Relaxed crystal structures

Sc4H7 (P-43m), relaxed in r2SCAN:
{"group": "P-43m", "cell": {"a": 4.761}, "sites": [["Sc", "4e", 0.2474, 0.2474, 0.2474], ["H", "1a", 0, 0, 0], ["H", "3c", 0, 0.5, 0.5], ["H", "3d", 0.5, 0, 0]]}

Ti2VH6 (I4/mmm), relaxed in r2SCAN:
{"group": "I4/mmm", "cell": {"a": 3.053, "c": 13.324}, "sites": [["V", "2a", 0, 0, 0], ["Ti", "4e", 0, 0, 0.3368], ["H", "8g", 0, 0.5, 0.0781], ["H", "4d", 0, 0.5, 0.25]]}

HfTi2H4 (Fd-3m), relaxed in r2SCAN:
{"group": "Fd-3m", "origin": 2, "cell": {"a": 8.061}, "sites": [["Hf", "8a", 0.125, 0.125, 0.125], ["Ti", "16d", 0.5, 0.5, 0.5], ["H", "32e", 0.2681, 0.2681, 0.2681]]}

TiH2 (P63/mmc), relaxed in r2SCAN:
{"group": "P6_3/mmc", "cell": {"a": 3.03, "c": 16.186}, "sites": [["Ti", "2b", 0, 0, 0.25], ["Ti", "4f", "1/3", "2/3", 0.0822], ["H", "4f", "1/3", "2/3", 0.1961], ["H", "4e", 0, 0, 0.1266], ["H", "4f", "1/3", "2/3", 0.9614]]}

ThTi2H6 (R-3m), relaxed in r2SCAN:
{"group": "R-3m", "cell": {"a": 6.178, "c": 14.684}, "sites": [["Th", "6c", 0, 0, 0.1267], ["Ti", "3b", 0, 0, 0.5], ["Ti", "9e", 0.5, 0, 0], ["H", "18h", 0.8752, 0.1248, 0.408], ["H", "18h", 0.8752, 0.1248, 0.2587]]}

Th2Ti4H13 (R3), relaxed in r2SCAN:
{"group": "R3", "cell": {"a": 6.057, "c": 15.454}, "sites": [["Th", "3a", 0, 0, 0.123], ["Th", "3a", 0, 0, 0.8718], ["Ti", "3a", 0, 0, 0.5021], ["Ti", "9b", 0.4989, -0.0037, -0.0005], ["H", "3a", 0, 0, 0.2708], ["H", "3a", 0, 0, 0.3843], ["H", "3a", 0, 0, 0.6179], ["H", "3a", 0, 0, 0.7254], ["H", "9b", 0.8027, 0.1996, 0.3304], ["H", "9b", 0.0544, 0.32, 0.4536], ["H", "9b", 0.9456, 0.6792, 0.545]]}

ThTi2H6 (R3), relaxed in r2SCAN:
{"group": "R3", "cell": {"a": 6.052, "c": 15.317}, "sites": [["Th", "3a", 0, 0, 0.125], ["Th", "3a", 0, 0, 0.8713], ["Ti", "3a", 0, 0, 0.5004], ["Ti", "9b", 0.4977, -0.0076, 0.0007], ["H", "3a", 0, 0, 0.2814], ["H", "3a", 0, 0, 0.6172], ["H", "3a", 0, 0, 0.7252], ["H", "9b", 0.8031, 0.2008, 0.3318], ["H", "9b", 0.0533, 0.315, 0.4527], ["H", "9b", 0.9449, 0.6781, 0.5458]]}

UTi2H6 (R3), relaxed in r2SCAN:
{"group": "R3", "cell": {"a": 5.957, "c": 15.023}, "sites": [["U", "3a", 0, 0, 0.125], ["U", "3a", 0, 0, 0.876], ["Ti", "3a", 0, 0, 0.5022], ["Ti", "9b", 0.4983, -0.0066, 0.0034], ["H", "3a", 0, 0, 0.2821], ["H", "3a", 0, 0, 0.6206], ["H", "3a", 0, 0, 0.731], ["H", "9b", 0.7992, 0.2044, 0.3342], ["H", "9b", 0.0504, 0.3214, 0.4572], ["H", "9b", 0.9463, 0.6726, 0.5464]]}

ThTi2H6 (Imm2), relaxed in r2SCAN:
{"group": "Imm2", "cell": {"a": 6.142, "b": 6.163, "c": 8.612}, "sites": [["Th", "2a", 0, 0, 0.5], ["Th", "2b", 0, 0.5, 0.2521], ["Ti", "4d", 0, 0.2488, 0.8672], ["Ti", "4c", 0.2417, 0, 0.1172], ["H", "4c", 0.1383, 0, 0.7588], ["H", "4d", 0, 0.1892, 0.0929], ["H", "8e", 0.2912, 0.1895, 0.9427], ["H", "4c", 0.3096, 0, 0.3366], ["H", "4d", 0, 0.3187, 0.6519]]}

Ti3IrH4 (R32), relaxed in r2SCAN:
{"group": "R32", "cell": {"a": 7.366, "c": 9.245}, "sites": [["Ir", "6c", 0, 0, 0.268], ["Ti", "9d", 0.7493, 0, 0], ["Ti", "9e", 0.2403, 0, 0.5], ["H", "6c", 0, 0, 0.0876], ["H", "9d", 0.2616, 0, 0], ["H", "9e", 0.7366, 0, 0.5]]}

Ti3IrH3 (Pm-3n), relaxed in r2SCAN:
{"group": "Pm-3n", "cell": {"a": 5.178}, "sites": [["Ir", "2a", 0, 0, 0], ["Ti", "6c", 0.25, 0, 0.5], ["H", "6d", 0.25, 0.5, 0]]}

Th2Ti4H9 (R3), relaxed in r2SCAN:
{"group": "R3", "cell": {"a": 6.064, "c": 15.064}, "sites": [["Th", "3a", 0, 0, 0.125], ["Th", "3a", 0, 0, 0.8751], ["Ti", "3a", 0, 0, 0.4977], ["Ti", "9b", 0.5036, 0.0017, -0.0005], ["H", "3a", 0, 0, 0.2865], ["H", "3a", 0, 0, 0.6156], ["H", "3a", 0, 0, 0.7268], ["H", "9b", 0.0444, 0.3093, 0.4508], ["H", "9b", 0.9495, 0.68, 0.545]]}

ThTi2H6 (R3), relaxed in PBEsol:
{"group": "R3", "cell": {"a": 5.994, "c": 15.194}, "sites": [["Th", "3a", 0, 0, 0.125], ["Th", "3a", 0, 0, 0.8718], ["Ti", "3a", 0, 0, 0.4993], ["Ti", "9b", 0.4982, -0.007, 0.0001], ["H", "3a", 0, 0, 0.2804], ["H", "3a", 0, 0, 0.617], ["H", "3a", 0, 0, 0.7247], ["H", "9b", 0.8024, 0.2019, 0.3319], ["H", "9b", 0.0542, 0.3164, 0.4518], ["H", "9b", 0.9447, 0.6794, 0.5459]]}

ThTi2H6 (R-3m), relaxed in PBEsol:
{"group": "R-3m", "cell": {"a": 6.115, "c": 14.594}, "sites": [["Th", "6c", 0, 0, 0.1269], ["Ti", "3b", 0, 0, 0.5], ["Ti", "9e", 0.5, 0, 0], ["H", "18h", 0.8746, 0.1254, 0.4077], ["H", "18h", 0.875, 0.125, 0.2592]]}
